Relaxed structures: I4mm Pb2ZrTiO6(110) [perovskite (100)] on Pnma CsPbBr3(010)

2 cells of Pb2ZrTiO6(110) on 1 of CsPbBr3(010), with [1-10] along [001]; the film is strained by +1.7% and −1.2% in the plane and +0.2% along its normal. The learned potential PET-MAD placed the film on the substrate, for up to three pairs of terminations. DFT then relaxed up to 6 Å on each side of the interface, with the rest of the substrate held and the rest of the film rigid, and the same atoms of each slab alone.

The interface (24 Br, 8 Cs, 60 O, 28 Pb, 10 Ti and 10 Zr atoms), relaxed in r2SCAN+rVV10:
140
Lattice="7.9385 0 0 0 8.429 0 0 0 56" pbc="T T F"
Br 0.334 0.029 7.496
Br 3.622 4.257 7.5
Cs 7.91 3.66 7.783
Cs 4.011 7.874 7.783
Br 5.485 1.664 10.102
Br 6.424 5.88 10.105
Pb 3.96 4.213 10.423
Pb 0.011 8.424 10.419
Br 1.503 2.573 10.892
Br 2.468 6.785 10.892
Cs 3.791 0.582 13.454
Br 4.482 4.184 13.454
Cs 0.179 4.796 13.454
Br 7.426 8.398 13.454
Br 1.507 2.561 15.985
Br 2.463 6.776 15.985
Pb 0 0 16.394
Pb 3.969 4.215 16.394
Br 5.476 1.653 16.802
Br 6.432 5.868 16.802
Br 0.513 0.031 19.333
Cs 7.76 3.633 19.333
Br 3.457 4.245 19.333
Cs 4.148 7.847 19.333
Br 5.476 1.653 21.864
Br 6.432 5.868 21.864
Pb 0 0 22.272
Pb 3.969 4.215 22.272
Br 1.507 2.561 22.68
Br 2.463 6.776 22.68
Cs 3.914 0.484 25.12
Cs 0.006 4.694 25.116
Br 4.192 4.254 25.249
Br 7.753 0.064 25.251
Br 1.821 2.409 27.614
Br 2.039 6.509 27.701
Br 5.779 6.63 27.651
Br 5.988 2.262 27.763
Pb 0.062 0.025 28.398
Pb 4.038 4.246 28.408
O 0.003 6.71 30.315
O 1.839 0.239 30.388
Zr 1.916 2.187 30.413
O 3.963 2.483 30.35
O 5.785 4.444 30.377
Zr 5.899 6.387 30.418
O 5.916 0.344 30.525
Ti 5.908 2.154 30.504
O 7.789 2.411 30.517
O 1.967 4.561 30.478
Ti 1.934 6.365 30.495
O 3.826 6.635 30.519
Pb 3.933 4.116 32.318
O 1.816 6.68 32.343
Pb 3.957 8.303 32.313
Pb 7.895 8.33 32.333
O 1.956 2.455 32.438
O 5.8 2.489 32.355
Pb 7.932 4.075 32.403
O 5.943 6.657 32.437
O 5.811 0.219 34.376
O 1.94 0.357 34.412
Ti 1.947 2.165 34.405
Zr 5.882 2.157 34.42
O 3.83 2.527 34.448
O 7.926 2.464 34.363
O 1.823 4.439 34.379
O 5.924 4.572 34.416
Zr 1.922 6.382 34.416
Ti 5.914 6.384 34.404
O 3.961 6.676 34.366
O 7.805 6.741 34.45
O 1.876 2.496 36.349
O 5.846 6.71 36.349
Pb 0.014 4.059 36.362
Pb 3.98 4.056 36.442
Pb 0.011 8.271 36.442
Pb 3.983 8.273 36.362
O 5.849 2.494 36.467
O 1.88 6.709 36.467
O 1.829 0.24 38.424
O 5.853 0.366 38.422
Zr 1.919 2.172 38.422
Ti 5.911 2.166 38.421
O 3.948 2.51 38.423
O 7.791 2.516 38.427
O 5.799 4.454 38.424
O 1.884 4.58 38.422
Ti 1.942 6.38 38.421
Zr 5.888 6.387 38.422
O 3.822 6.731 38.427
O 7.918 6.724 38.423
O 5.846 2.496 40.376
Pb 3.983 4.059 40.389
O 1.876 6.71 40.376
Pb 0.014 8.273 40.389
O 1.88 2.494 40.494
Pb 0.011 4.056 40.469
O 5.849 6.709 40.494
Pb 3.98 8.271 40.469
O 1.884 0.366 42.449
Ti 1.942 2.166 42.448
Zr 5.888 2.172 42.449
O 7.918 2.51 42.45
O 5.853 4.58 42.449
Zr 1.919 6.387 42.449
Ti 5.911 6.38 42.448
O 3.948 6.724 42.45
O 5.799 0.24 42.452
O 3.822 2.516 42.455
O 1.829 4.454 42.452
O 7.791 6.731 42.455
O 1.863 2.482 44.394
Pb 0.011 4.09 44.358
O 5.832 6.696 44.394
Pb 3.98 8.304 44.358
O 5.844 2.514 44.521
Pb 4.003 4.102 44.455
O 1.875 6.728 44.521
Pb 0.034 8.316 44.455
O 7.798 2.831 46.408
O 3.829 7.046 46.408
O 1.494 0.269 46.516
O 6.208 0.338 46.468
Ti 5.952 2.126 46.514
Zr 1.907 2.208 46.513
O 5.464 4.484 46.516
O 2.239 4.552 46.468
Ti 1.982 6.34 46.514
Zr 5.876 6.422 46.513
O 3.971 2.217 46.6
O 0.002 6.431 46.6
Pb 4.106 3.923 48.332
Pb 0.137 8.138 48.332
O 6.017 2.496 48.359
O 2.048 6.71 48.359
O 1.679 2.526 48.489
Pb 7.874 3.911 48.484
O 5.649 6.741 48.489
Pb 3.905 8.126 48.484

The strained slab of I4mm Pb2ZrTiO6(110) [perovskite (100)] alone (60 O, 20 Pb, 10 Ti and 10 Zr atoms), relaxed in r2SCAN+rVV10:
100
Lattice="7.9385 0 0 0 8.429 0 0 0 32" pbc="T T F"
O 1.909 0.129 6.872
O 5.875 0.284 6.929
O 3.998 2.422 6.886
O 7.764 2.42 6.89
O 0.031 6.46 6.957
O 3.797 6.465 6.974
Ti 5.883 2.081 7.141
Zr 1.915 2.212 7.087
O 1.914 4.351 7.131
O 5.881 4.538 7.11
Zr 5.892 6.606 7.113
Ti 1.913 6.77 7.179
Pb 3.897 4.375 8.408
Pb 7.879 4.371 8.412
O 5.872 2.248 8.936
O 1.905 2.178 9.032
O 1.899 6.746 9.004
O 5.879 6.71 9.085
Pb 3.966 0.099 9.338
Pb 7.889 0.127 9.381
O 1.902 0.341 11.044
O 5.846 0.288 10.979
Ti 1.94 2.237 11.037
Zr 5.898 2.318 11.031
O 3.828 2.384 11.101
O 7.932 2.369 11.092
O 1.88 4.373 11.059
O 5.889 4.566 11.098
Zr 1.926 6.303 11.062
Ti 5.902 6.357 11.057
O 3.963 6.731 11.055
O 7.805 6.738 11.064
O 1.886 2.493 12.996
Pb 0.023 4.056 13.009
O 5.855 6.707 12.996
Pb 3.993 8.27 13.009
O 5.859 2.491 13.114
Pb 3.99 4.053 13.089
O 1.889 6.706 13.114
Pb 0.021 8.268 13.089
O 1.839 0.237 15.071
O 5.863 0.363 15.068
Zr 1.929 2.169 15.068
Ti 5.921 2.163 15.068
O 3.958 2.507 15.069
O 7.801 2.513 15.074
O 5.808 4.451 15.071
O 1.893 4.577 15.068
Ti 1.952 6.377 15.068
Zr 5.898 6.383 15.068
O 3.831 6.727 15.074
O 7.927 6.721 15.069
O 5.855 2.493 17.023
Pb 3.993 4.056 17.036
O 1.886 6.707 17.023
Pb 0.023 8.27 17.036
O 1.889 2.491 17.141
Pb 0.021 4.053 17.116
O 5.859 6.706 17.141
Pb 3.99 8.268 17.116
O 5.808 0.237 19.098
O 1.893 0.363 19.096
Ti 1.952 2.163 19.095
Zr 5.898 2.169 19.096
O 3.831 2.513 19.101
O 7.927 2.507 19.097
O 1.839 4.451 19.098
O 5.863 4.577 19.096
Zr 1.929 6.383 19.096
Ti 5.921 6.377 19.095
O 3.958 6.721 19.097
O 7.801 6.727 19.101
O 1.872 2.478 21.041
Pb 0.021 4.086 21.005
O 5.842 6.693 21.041
Pb 3.99 8.301 21.005
Pb 4.013 4.098 21.102
Pb 0.044 8.313 21.102
O 5.854 2.51 21.167
O 1.884 6.725 21.167
O 6.218 0.335 23.115
O 7.807 2.828 23.055
O 2.248 4.549 23.115
O 3.838 7.043 23.055
O 1.504 0.266 23.163
Ti 5.961 2.123 23.161
Zr 1.916 2.204 23.16
O 3.98 2.214 23.247
O 5.473 4.481 23.163
Ti 1.992 6.337 23.161
O 0.011 6.428 23.247
Zr 5.886 6.419 23.16
O 6.027 2.493 25.006
Pb 4.115 3.92 24.979
O 2.057 6.707 25.006
Pb 0.146 8.134 24.979
O 1.689 2.523 25.135
Pb 7.883 3.908 25.131
O 5.658 6.738 25.135
Pb 3.914 8.123 25.131

The interface (24 Br, 8 Cs, 60 O, 28 Pb, 10 Ti and 10 Zr atoms), relaxed in r2SCAN+rVV10:
140
Lattice="7.9385 0 0 0 8.429 0 0 0 56" pbc="T T F"
Br 1.505 2.503 7.112
Br 2.477 6.724 7.112
Pb 3.928 4.142 7.335
Pb 0.044 8.354 7.335
Br 5.606 1.722 7.893
Br 6.309 5.936 7.9
Br 0.515 0.004 10.161
Cs 7.768 3.653 10.211
Br 3.457 4.221 10.165
Cs 4.153 7.87 10.21
Br 5.476 1.653 12.757
Br 6.432 5.868 12.757
Pb 0 0 13.165
Pb 3.969 4.215 13.165
Br 1.507 2.561 13.573
Br 2.463 6.776 13.573
Cs 3.791 0.582 16.105
Br 4.482 4.184 16.105
Cs 0.179 4.796 16.105
Br 7.426 8.398 16.105
Br 1.507 2.561 18.636
Br 2.463 6.776 18.636
Pb 0 0 19.044
Pb 3.969 4.215 19.044
Br 5.476 1.653 19.452
Br 6.432 5.868 19.452
Br 0.513 0.031 21.983
Cs 7.76 3.633 21.983
Br 3.457 4.245 21.983
Cs 4.148 7.847 21.983
Br 5.463 1.666 24.511
Br 6.426 5.878 24.513
Pb 7.915 0.018 24.928
Pb 3.969 4.232 24.931
Br 1.483 2.588 25.244
Br 2.465 6.804 25.239
Cs 3.641 0.715 27.723
Cs 0.323 4.946 27.726
Br 7.51 0.045 27.93
Br 4.318 4.258 27.939
O 1.779 3.807 30.377
O 2.083 8.018 30.372
O 3.989 1.688 30.715
Zr 3.804 3.655 30.737
O 7.806 5.909 30.709
Zr 0.061 7.879 30.734
O 7.845 1.76 30.938
O 5.994 3.82 30.879
O 3.949 5.978 30.947
O 5.801 8.036 30.881
Ti 0.012 3.594 30.968
Ti 3.844 7.814 30.975
Pb 5.83 1.518 32.309
Pb 5.982 5.739 32.295
O 0.16 3.895 32.733
O 3.683 8.111 32.741
O 3.719 3.805 32.757
O 0.137 8.022 32.754
Pb 1.814 1.424 33
Pb 2.055 5.631 32.966
O 7.931 1.689 34.713
O 3.806 5.902 34.719
O 3.857 1.797 34.807
Ti 3.934 3.609 34.763
Zr 7.842 3.644 34.805
O 5.804 3.905 34.787
O 1.974 3.953 34.84
O 7.936 6.015 34.808
Ti 7.888 7.822 34.762
Zr 3.969 7.856 34.809
O 5.987 8.123 34.781
O 1.874 8.178 34.849
Pb 5.987 1.296 36.741
O 3.88 3.947 36.728
Pb 2.018 5.51 36.741
O 7.849 8.161 36.728
Pb 2.015 1.293 36.821
O 7.853 3.946 36.846
Pb 5.984 5.507 36.821
O 3.883 8.16 36.846
O 3.833 1.691 38.803
O 7.857 1.817 38.801
Zr 3.923 3.623 38.8
Ti 7.915 3.617 38.8
O 1.856 3.967 38.806
O 5.952 3.961 38.801
O 7.802 5.906 38.803
O 3.888 6.032 38.801
Ti 3.946 7.832 38.8
Zr 7.892 7.838 38.8
O 1.983 8.176 38.801
O 5.825 8.182 38.806
Pb 2.018 1.296 40.768
Pb 5.984 1.293 40.848
O 7.849 3.947 40.755
Pb 2.015 5.507 40.848
Pb 5.987 5.51 40.768
O 3.88 8.161 40.755
O 3.883 3.946 40.873
O 7.853 8.16 40.873
O 7.802 1.691 42.83
O 3.888 1.817 42.828
Ti 3.946 3.617 42.827
Zr 7.892 3.623 42.828
O 1.983 3.961 42.829
O 5.825 3.967 42.833
O 3.833 5.906 42.83
O 7.857 6.032 42.828
Zr 3.923 7.838 42.828
Ti 7.915 7.832 42.827
O 1.856 8.182 42.833
O 5.952 8.176 42.829
Pb 5.984 1.326 44.737
Pb 2.015 5.541 44.737
Pb 2.038 1.338 44.834
O 3.866 3.933 44.773
Pb 6.007 5.553 44.834
O 7.836 8.147 44.773
O 7.848 3.965 44.899
O 3.878 8.179 44.899
O 5.832 0.068 46.787
O 0.273 1.789 46.847
O 1.863 4.283 46.787
O 4.242 6.003 46.847
O 3.498 1.72 46.895
Ti 0.017 3.577 46.893
Zr 3.91 3.659 46.892
O 7.467 5.935 46.895
Ti 3.986 7.792 46.893
Zr 7.88 7.873 46.892
O 5.974 3.668 46.979
O 2.005 7.883 46.979
Pb 2.14 1.16 48.711
O 0.082 3.947 48.738
Pb 6.109 5.374 48.711
O 4.051 8.162 48.738
Pb 5.908 1.148 48.863
O 3.683 3.978 48.868
Pb 1.939 5.362 48.863
O 7.652 8.192 48.868

The interface (24 Br, 8 Cs, 60 O, 28 Pb, 10 Ti and 10 Zr atoms), relaxed in r2SCAN+rVV10:
140
Lattice="7.9385 0 0 0 8.429 0 0 0 56" pbc="T T F"
Br 0.334 0.029 7.166
Br 3.622 4.257 7.171
Cs 7.91 3.66 7.453
Cs 4.011 7.874 7.454
Br 5.485 1.664 9.773
Br 6.424 5.88 9.775
Pb 3.96 4.213 10.094
Pb 0.011 8.424 10.09
Br 1.503 2.573 10.563
Br 2.468 6.785 10.562
Cs 3.791 0.582 13.125
Br 4.482 4.184 13.125
Cs 0.179 4.796 13.125
Br 7.426 8.398 13.125
Br 1.507 2.561 15.656
Br 2.463 6.776 15.656
Pb 0 0 16.064
Pb 3.969 4.215 16.064
Br 5.476 1.653 16.472
Br 6.432 5.868 16.472
Br 0.513 0.031 19.003
Cs 7.76 3.633 19.003
Br 3.457 4.245 19.003
Cs 4.148 7.847 19.003
Br 5.476 1.653 21.534
Br 6.432 5.868 21.534
Pb 0 0 21.943
Pb 3.969 4.215 21.943
Br 1.507 2.561 22.351
Br 2.463 6.776 22.351
Cs 3.815 0.557 24.771
Cs 0.224 4.811 24.762
Br 7.639 0.041 24.922
Br 4.359 4.213 24.911
Br 1.509 2.751 27.516
Br 2.562 6.833 27.473
Br 5.362 1.521 27.797
Br 6.617 5.879 27.757
Pb 0.014 0.069 28.03
Pb 4.048 4.261 27.982
O 3.691 4.179 30.487
O 7.671 8.353 30.502
Pb 2.051 2.528 30.651
Pb 6.017 6.69 30.744
Pb 6.333 2.418 30.796
O 0.217 3.926 30.777
Pb 2.366 6.609 30.754
O 4.152 8.109 30.775
O 4.256 1.966 32.548
Zr 0.103 0.044 32.589
Ti 4.1 0.141 32.584
O 7.747 2 32.63
O 6.107 4.183 32.553
Zr 4.062 4.253 32.594
Ti 0.14 4.353 32.598
O 0.261 6.177 32.587
O 3.772 6.208 32.633
O 2.135 8.393 32.565
O 2.01 3.793 32.728
O 5.973 8.034 32.744
Pb 6.141 2.404 34.638
O 0.04 3.979 34.579
Pb 2.175 6.63 34.628
O 4.001 8.207 34.578
Pb 2.14 2.409 34.724
O 4.037 4.011 34.684
Pb 6.115 6.634 34.724
O 0.065 8.234 34.688
Ti 0.118 0.121 36.637
Zr 4.065 0.114 36.637
O 0.06 1.921 36.637
O 3.975 2.046 36.64
O 2.125 3.991 36.638
O 5.968 3.985 36.643
Zr 0.096 4.329 36.637
Ti 4.088 4.335 36.637
O 4.03 6.135 36.637
O 0.006 6.261 36.64
O 1.998 8.199 36.643
O 6.094 8.206 36.638
Pb 2.159 2.442 38.605
O 4.022 4.005 38.592
Pb 6.129 6.657 38.605
O 0.053 8.22 38.592
Pb 6.126 2.445 38.685
O 0.056 4.006 38.71
Pb 2.157 6.659 38.685
O 4.025 8.221 38.71
Zr 0.096 0.114 40.664
Ti 4.088 0.121 40.664
O 4.03 1.921 40.665
O 0.006 2.046 40.667
O 1.998 3.985 40.67
O 6.094 3.991 40.666
Ti 0.118 4.335 40.664
Zr 4.065 4.329 40.664
O 0.06 6.135 40.665
O 3.975 6.261 40.667
O 2.125 8.206 40.666
O 5.968 8.199 40.67
Pb 6.129 2.442 42.632
O 0.053 4.005 42.619
Pb 2.159 6.657 42.632
O 4.022 8.22 42.619
Pb 2.157 2.445 42.712
O 4.025 4.006 42.737
Pb 6.126 6.659 42.712
O 0.056 8.221 42.737
Ti 0.124 0.116 44.671
Zr 4.056 0.108 44.662
O 0.138 1.923 44.684
O 3.923 2.049 44.704
O 2.129 4.032 44.666
O 5.964 3.979 44.675
Zr 0.086 4.322 44.662
Ti 4.093 4.331 44.671
O 4.107 6.138 44.684
O 7.892 6.263 44.704
O 1.995 8.194 44.675
O 6.098 8.246 44.666
Pb 2.177 2.353 46.668
O 0.119 4.077 46.741
O 3.988 4.077 46.677
Pb 6.146 6.568 46.668
O 0.019 8.291 46.677
O 4.088 8.291 46.741
Pb 6.168 2.299 47.011
Pb 2.199 6.513 47.011
Ti 4.112 0.13 48.539
Ti 0.142 4.345 48.539
Zr 0.113 0.078 48.631
O 0.064 2.036 48.595
O 4.093 1.958 48.598
Zr 4.082 4.292 48.631
O 0.124 6.173 48.598
O 4.033 6.251 48.595
O 2.002 4.099 48.825
O 6.151 4.073 48.756
O 2.182 8.287 48.756
O 5.971 8.313 48.825

The strained slab of I4mm Pb2ZrTiO6(110) [perovskite (100)] alone (60 O, 20 Pb, 10 Ti and 10 Zr atoms), relaxed in r2SCAN+rVV10:
100
Lattice="7.9385 0 0 0 8.429 0 0 0 32" pbc="T T F"
Pb 6.259 2.551 6.949
O 4.234 3.714 6.917
Pb 2.292 6.767 6.948
O 0.265 7.927 6.917
O 3.719 0.133 7.004
Pb 2.484 2.197 6.97
O 7.689 4.345 7.003
Pb 6.455 6.408 6.968
O 0.405 2.09 8.683
O 4.374 6.305 8.682
O 5.992 0.147 8.821
O 2.023 4.361 8.818
Zr 0.143 0.135 8.854
Ti 4.112 0.105 8.851
Ti 0.143 4.319 8.851
Zr 4.113 4.35 8.855
O 3.693 1.935 8.989
O 6.098 3.682 8.974
O 7.662 6.149 8.989
O 2.128 7.896 8.973
O 0.06 3.973 10.842
O 4.028 8.187 10.842
Pb 2.177 2.413 10.955
Pb 6.091 2.408 10.95
O 4.057 4.026 10.951
Pb 2.122 6.623 10.95
Pb 6.146 6.628 10.955
O 0.088 8.24 10.951
Ti 0.133 0.123 12.906
Zr 4.08 0.117 12.907
O 0.075 1.923 12.907
O 3.99 2.049 12.91
O 2.14 3.993 12.908
O 5.982 3.987 12.913
Zr 0.111 4.331 12.907
Ti 4.103 4.337 12.906
O 4.045 6.137 12.907
O 0.021 6.263 12.91
O 2.013 8.202 12.913
O 6.109 8.208 12.908
Pb 2.175 2.444 14.875
O 4.037 4.008 14.862
Pb 6.144 6.659 14.875
O 0.068 8.222 14.862
Pb 6.141 2.447 14.955
O 0.071 4.009 14.98
Pb 2.172 6.662 14.955
O 4.04 8.223 14.98
Zr 0.111 0.117 16.934
Ti 4.103 0.123 16.934
O 4.045 1.923 16.934
O 0.021 2.049 16.937
O 2.013 3.987 16.94
O 6.109 3.993 16.935
Ti 0.133 4.337 16.934
Zr 4.08 4.331 16.934
O 0.075 6.137 16.934
O 3.99 6.263 16.937
O 2.14 8.208 16.935
O 5.982 8.202 16.94
Pb 6.144 2.444 18.902
O 0.068 4.008 18.889
Pb 2.175 6.659 18.902
O 4.037 8.222 18.889
Pb 2.172 2.447 18.982
O 4.04 4.009 19.007
Pb 6.141 6.662 18.982
O 0.071 8.223 19.007
Ti 0.139 0.118 20.941
Zr 4.071 0.11 20.931
O 2.144 4.034 20.936
O 5.979 3.981 20.945
Zr 0.101 4.324 20.931
Ti 4.108 4.333 20.941
O 2.01 8.196 20.945
O 6.113 8.248 20.936
O 0.152 1.926 20.953
O 3.938 2.051 20.974
O 4.122 6.14 20.953
O 7.907 6.265 20.974
Pb 2.192 2.356 22.938
O 4.003 4.079 22.946
Pb 6.161 6.57 22.938
O 0.034 8.293 22.946
O 0.134 4.079 23.011
O 4.103 8.293 23.011
Pb 6.184 2.301 23.28
Pb 2.214 6.515 23.28
Ti 4.127 0.133 24.809
Ti 0.158 4.347 24.809
Zr 0.128 0.08 24.901
O 0.079 2.038 24.865
O 4.108 1.96 24.867
Zr 4.097 4.294 24.901
O 0.139 6.175 24.867
O 4.048 6.253 24.865
O 6.166 4.075 25.026
O 2.197 8.289 25.026
O 2.017 4.101 25.094
O 5.986 8.315 25.094
